Relaxed structures from a DFT study of Al in place of Zn at the 180° domain wall on (10-10) in wurtzite ZnO

They can include metastable forms and reference structures, such as a clean host or a free molecule. Learned potentials proposed many of the starting structures, and made any amorphous part.

The defect with the wall at one place (AlO108Zn107, charge +1), relaxed in r2SCAN+rVV10:
216
Lattice="10.3901 0 0 0 9.6779 0 0.0026 1.6118 25.273" pbc="T T T"
O 2.953 2.331 0.982
Zn 4.98 2.331 0.99
O 8.149 2.331 0.987
Zn 10.175 2.332 0.994
O 2.953 5.555 0.982
Zn 4.98 5.555 0.99
O 8.149 5.555 0.987
Zn 10.176 5.554 0.994
O 2.953 8.782 0.981
Zn 4.98 8.782 0.989
O 8.149 8.782 0.986
Zn 10.175 8.782 0.992
O 0.38 0.717 1.911
Zn 2.356 0.718 1.888
O 5.576 0.717 1.906
Zn 7.552 0.717 1.894
O 0.38 3.943 1.918
Zn 2.356 3.943 1.892
O 5.576 3.943 1.909
Zn 7.553 3.943 1.897
O 0.38 7.169 1.91
Zn 2.357 7.169 1.888
O 5.576 7.169 1.905
Zn 7.552 7.169 1.893
O 2.976 0.718 3.767
Zn 4.946 0.718 3.766
O 8.172 0.717 3.773
Zn 10.141 0.719 3.77
O 2.977 3.944 3.771
Zn 4.947 3.944 3.769
O 8.174 3.944 3.777
Zn 10.143 3.943 3.78
O 2.976 7.169 3.767
Zn 4.946 7.168 3.765
O 8.172 7.17 3.772
Zn 10.141 7.169 3.769
O 0.38 2.327 4.716
Zn 2.354 2.33 4.688
O 5.576 2.329 4.702
Zn 7.55 2.33 4.695
O 0.38 5.56 4.716
Zn 2.353 5.557 4.687
O 5.577 5.557 4.702
Zn 7.55 5.558 4.695
O 0.379 8.782 4.708
Zn 2.353 8.782 4.684
O 5.574 8.782 4.7
Zn 7.547 8.783 4.691
O 2.976 2.329 6.566
Zn 4.95 2.33 6.555
O 8.176 2.326 6.573
Zn 10.148 2.325 6.57
O 2.976 5.559 6.565
Zn 4.95 5.557 6.555
O 8.176 5.562 6.573
Zn 10.148 5.563 6.57
O 2.976 8.783 6.56
Zn 4.949 8.783 6.551
O 8.167 8.783 6.571
Zn 10.137 8.783 6.555
O 0.376 0.702 7.53
Zn 2.352 0.716 7.475
O 5.568 0.716 7.503
Zn 7.539 0.718 7.487
O 0.377 3.944 7.509
Zn 2.35 3.944 7.477
O 5.577 3.944 7.494
Zn 7.549 3.944 7.482
O 0.377 7.185 7.53
Zn 2.352 7.172 7.475
O 5.567 7.172 7.503
Zn 7.539 7.17 7.488
Zn 4.951 3.945 9.346
O 2.954 0.705 9.362
Zn 4.936 0.715 9.352
O 8.171 0.713 9.371
Zn 10.133 0.73 9.364
O 2.977 3.945 9.353
O 8.171 3.944 9.362
Zn 10.143 3.945 9.362
O 2.954 7.184 9.362
Zn 4.936 7.173 9.352
O 8.171 7.175 9.371
Zn 10.134 7.16 9.365
O 0.38 2.325 10.302
Zn 2.351 2.337 10.264
O 5.561 2.327 10.287
Zn 7.527 2.336 10.271
O 0.38 5.564 10.303
Zn 2.35 5.552 10.265
O 5.561 5.562 10.287
Zn 7.529 5.552 10.271
Zn 2.334 8.783 10.275
O 5.58 8.783 10.298
Zn 7.532 8.783 10.268
O 0.311 8.783 10.463
O 2.966 2.323 12.143
O 8.183 2.325 12.141
O 2.966 5.565 12.143
O 8.184 5.563 12.141
O 2.966 8.783 12.14
O 8.341 8.783 12.147
Zn 4.952 2.329 12.156
Zn 10.151 2.333 12.16
Zn 4.953 5.559 12.155
Zn 10.153 5.558 12.162
Zn 4.942 8.783 12.154
Al 10.134 8.783 12.16
Zn 7.573 3.945 13.049
O 0.299 7.312 12.989
O 0.299 10.255 12.988
O 0.362 3.944 13.063
Zn 2.399 3.944 13.059
O 5.545 3.944 13.06
Zn 2.408 7.17 13.055
O 5.574 7.18 13.053
Zn 7.581 7.163 13.054
Zn 2.405 10.396 13.055
O 5.574 10.386 13.053
Zn 7.581 10.403 13.054
Zn 0.401 3.943 15.04
O 2.421 3.942 15.009
Zn 5.582 3.942 15.031
O 7.608 3.943 15.004
Zn 0.38 7.179 15.022
O 2.385 7.167 14.988
Zn 5.598 7.17 15.032
O 7.623 7.176 15.002
Zn 0.38 10.385 15.023
O 2.384 10.395 14.989
Zn 5.598 10.392 15.032
O 7.624 10.387 15.002
Zn 3.014 2.325 15.927
O 4.986 2.322 15.925
Zn 8.201 2.332 15.927
O 10.181 2.319 15.906
Zn 3.013 5.56 15.926
O 4.985 5.562 15.925
Zn 8.202 5.553 15.927
O 10.181 5.566 15.905
Zn 3.005 8.782 15.92
O 4.976 8.781 15.923
Zn 8.201 8.781 15.948
O 10.177 8.781 15.924
Zn 0.416 2.325 17.797
O 2.385 2.325 17.78
Zn 5.614 2.328 17.808
O 7.585 2.327 17.785
Zn 0.416 5.559 17.797
O 2.385 5.558 17.78
Zn 5.614 5.555 17.808
O 7.585 5.556 17.785
Zn 0.419 8.781 17.81
O 2.388 8.78 17.777
Zn 5.605 8.78 17.808
O 7.575 8.78 17.797
Zn 3.007 3.941 18.72
O 4.981 3.941 18.716
Zn 8.205 3.941 18.727
O 10.179 3.942 18.704
Zn 3.009 7.168 18.727
O 4.981 7.166 18.72
Zn 8.203 7.166 18.733
O 10.176 7.167 18.716
Zn 3.009 10.393 18.727
O 4.981 10.394 18.72
Zn 8.203 10.395 18.734
O 10.176 10.394 18.716
Zn 0.411 3.941 20.585
O 2.384 3.94 20.576
Zn 5.606 3.94 20.592
O 7.58 3.94 20.581
Zn 0.411 7.166 20.594
O 2.383 7.167 20.581
Zn 5.606 7.167 20.596
O 7.579 7.166 20.588
Zn 0.411 10.393 20.594
O 2.384 10.392 20.581
Zn 5.606 10.392 20.596
O 7.579 10.393 20.588
Zn 3.013 2.329 21.512
O 4.983 2.329 21.515
Zn 8.209 2.329 21.518
O 10.179 2.33 21.513
Zn 3.013 5.552 21.512
O 4.983 5.552 21.515
Zn 8.209 5.552 21.517
O 10.179 5.551 21.513
Zn 3.013 8.779 21.515
O 4.983 8.779 21.516
Zn 8.209 8.779 21.519
O 10.179 8.779 21.515
Zn 0.41 2.329 23.391
O 2.385 2.328 23.375
Zn 5.606 2.329 23.391
O 7.582 2.329 23.38
Zn 0.41 5.553 23.39
O 2.385 5.553 23.375
Zn 5.606 5.553 23.39
O 7.582 5.553 23.38
Zn 0.41 8.779 23.393
O 2.385 8.78 23.378
Zn 5.605 8.779 23.393
O 7.581 8.78 23.381
Zn 2.983 3.941 24.291
O 5.009 3.941 24.301
Zn 8.178 3.941 24.296
O 10.205 3.941 24.305
Zn 2.982 7.166 24.291
O 5.009 7.166 24.301
Zn 8.178 7.166 24.296
O 10.205 7.165 24.304
Zn 2.983 10.394 24.29
O 5.009 10.393 24.3
Zn 8.178 10.393 24.295
O 10.205 10.394 24.302

The defect with the wall at one place (AlO108Zn107, charge +1), relaxed in r2SCAN+rVV10:
216
Lattice="10.3901 0 0 0 9.6779 0 0.0026 1.6118 25.273" pbc="T T T"
O 2.951 2.331 0.982
Zn 4.978 2.331 0.993
O 8.147 2.331 0.985
Zn 10.173 2.332 0.994
O 2.951 5.555 0.982
Zn 4.978 5.555 0.992
O 8.147 5.555 0.984
Zn 10.173 5.554 0.993
O 2.951 8.782 0.981
Zn 4.977 8.782 0.991
O 8.147 8.782 0.983
Zn 10.173 8.782 0.991
O 0.376 0.717 1.91
Zn 2.352 0.718 1.887
O 5.572 0.717 1.907
Zn 7.548 0.717 1.89
O 0.376 3.943 1.917
Zn 2.352 3.943 1.89
O 5.573 3.943 1.91
Zn 7.549 3.943 1.894
O 0.376 7.169 1.909
Zn 2.352 7.169 1.886
O 5.572 7.169 1.907
Zn 7.548 7.169 1.89
O 2.968 0.718 3.766
Zn 4.938 0.718 3.766
O 8.164 0.717 3.771
Zn 10.132 0.718 3.768
O 2.969 3.943 3.77
Zn 4.939 3.943 3.769
O 8.165 3.943 3.774
Zn 10.135 3.943 3.777
O 2.968 7.168 3.766
Zn 4.938 7.168 3.765
O 8.164 7.169 3.77
Zn 10.132 7.168 3.767
O 0.371 2.326 4.713
Zn 2.344 2.329 4.686
O 5.567 2.329 4.703
Zn 7.541 2.329 4.692
O 0.371 5.56 4.713
Zn 2.344 5.557 4.686
O 5.567 5.557 4.703
Zn 7.54 5.557 4.692
O 0.37 8.782 4.706
Zn 2.344 8.782 4.682
O 5.566 8.782 4.7
Zn 7.538 8.782 4.689
O 2.964 2.328 6.564
Zn 4.938 2.33 6.554
O 8.164 2.325 6.571
Zn 10.136 2.324 6.566
O 2.964 5.558 6.564
Zn 4.938 5.556 6.554
O 8.164 5.561 6.571
Zn 10.135 5.562 6.566
O 2.964 8.782 6.559
Zn 4.937 8.782 6.551
O 8.156 8.782 6.569
Zn 10.125 8.782 6.552
O 0.364 0.702 7.526
Zn 2.341 0.715 7.474
O 5.555 0.715 7.503
Zn 7.527 0.717 7.486
O 0.365 3.943 7.505
Zn 2.338 3.943 7.478
O 5.564 3.943 7.495
Zn 7.536 3.943 7.481
O 0.364 7.184 7.526
Zn 2.34 7.171 7.474
O 5.555 7.171 7.503
Zn 7.527 7.169 7.486
Zn 4.935 3.943 9.345
O 2.941 0.705 9.361
Zn 4.922 0.714 9.351
O 8.155 0.713 9.37
Zn 10.118 0.728 9.359
O 2.961 3.943 9.354
O 8.155 3.943 9.361
Zn 10.127 3.943 9.354
O 2.941 7.181 9.36
Zn 4.922 7.173 9.351
O 8.155 7.173 9.37
Zn 10.118 7.158 9.359
O 0.364 2.324 10.299
Zn 2.339 2.335 10.272
O 5.544 2.326 10.291
Zn 7.514 2.335 10.276
O 0.364 5.561 10.299
Zn 2.339 5.551 10.272
O 5.544 5.56 10.291
Zn 7.514 5.551 10.276
Zn 2.327 8.782 10.277
O 5.565 8.782 10.303
Zn 7.52 8.782 10.272
O 0.297 8.782 10.455
O 8.159 2.323 12.145
Zn 10.122 2.337 12.147
Zn 10.122 5.548 12.146
O 8.159 5.562 12.144
O 2.937 8.781 12.142
Zn 4.908 8.782 12.149
O 8.325 8.782 12.145
Al 10.117 8.782 12.148
O 2.939 2.319 12.15
Zn 4.923 2.326 12.151
O 2.939 5.566 12.15
Zn 4.922 5.559 12.151
O 0.299 7.311 12.989
O 0.299 10.252 12.989
O 0.362 3.942 13.074
Zn 2.339 3.943 13.076
O 5.55 3.943 13.069
Zn 7.518 3.943 13.066
Zn 2.326 7.171 13.069
O 5.571 7.181 13.066
Zn 7.523 7.163 13.07
Zn 2.326 10.393 13.069
O 5.571 10.382 13.066
Zn 7.524 10.4 13.07
O 2.98 3.943 14.926
O 8.164 3.943 14.922
O 2.961 7.17 14.911
O 8.171 7.177 14.916
O 2.961 10.393 14.911
O 8.171 10.386 14.916
Zn 4.957 3.942 14.957
Zn 10.135 3.943 14.962
Zn 4.945 7.169 14.951
Zn 10.136 7.179 14.963
Zn 4.945 10.394 14.951
Zn 10.136 10.384 14.963
O 0.366 2.317 15.822
Zn 7.575 2.328 15.845
O 0.366 5.568 15.822
Zn 7.574 5.558 15.844
O 0.371 8.781 15.842
Zn 2.4 2.332 15.851
O 5.55 2.324 15.851
Zn 2.4 5.553 15.851
O 5.549 5.561 15.851
Zn 2.402 8.782 15.858
O 5.539 8.781 15.855
Zn 7.563 8.781 15.854
Zn 0.4 2.325 17.813
O 2.421 2.328 17.797
Zn 5.598 2.329 17.828
O 7.623 2.328 17.795
Zn 0.4 5.559 17.813
O 2.421 5.556 17.797
Zn 5.598 5.556 17.828
O 7.623 5.557 17.795
Zn 0.406 8.781 17.828
O 2.428 8.781 17.803
Zn 5.59 8.781 17.834
O 7.616 8.781 17.8
Zn 3.023 3.942 18.72
O 4.997 3.942 18.724
Zn 8.218 3.942 18.717
O 10.195 3.942 18.707
Zn 3.023 7.166 18.726
O 4.997 7.166 18.73
Zn 8.217 7.169 18.722
O 10.192 7.168 18.719
Zn 3.023 10.397 18.726
O 4.997 10.396 18.73
Zn 8.216 10.394 18.723
O 10.192 10.395 18.719
Zn 0.429 3.942 20.592
O 2.399 3.942 20.581
Zn 5.627 3.942 20.603
O 7.597 3.942 20.579
Zn 0.429 7.167 20.601
O 2.399 7.168 20.586
Zn 5.627 7.168 20.607
O 7.597 7.168 20.585
Zn 0.429 10.395 20.601
O 2.399 10.395 20.586
Zn 5.627 10.395 20.608
O 7.597 10.394 20.585
Zn 3.026 2.331 21.515
O 4.996 2.331 21.518
Zn 8.222 2.331 21.515
O 10.192 2.332 21.513
Zn 3.026 5.554 21.515
O 4.996 5.554 21.518
Zn 8.222 5.554 21.515
O 10.192 5.553 21.512
Zn 3.026 8.781 21.516
O 4.996 8.781 21.519
Zn 8.222 8.781 21.516
O 10.192 8.781 21.515
Zn 0.417 2.33 23.393
O 2.392 2.33 23.377
Zn 5.613 2.33 23.396
O 7.588 2.33 23.377
Zn 0.417 5.554 23.392
O 2.392 5.555 23.376
Zn 5.613 5.554 23.396
O 7.588 5.555 23.377
Zn 0.417 8.78 23.395
O 2.392 8.781 23.378
Zn 5.613 8.781 23.398
O 7.588 8.781 23.378
Zn 2.987 3.943 24.292
O 5.013 3.942 24.304
Zn 8.182 3.943 24.294
O 10.209 3.942 24.304
Zn 2.987 7.168 24.291
O 5.013 7.167 24.303
Zn 8.182 7.167 24.293
O 10.209 7.167 24.303
Zn 2.987 10.395 24.29
O 5.013 10.395 24.303
Zn 8.182 10.395 24.292
O 10.209 10.395 24.302
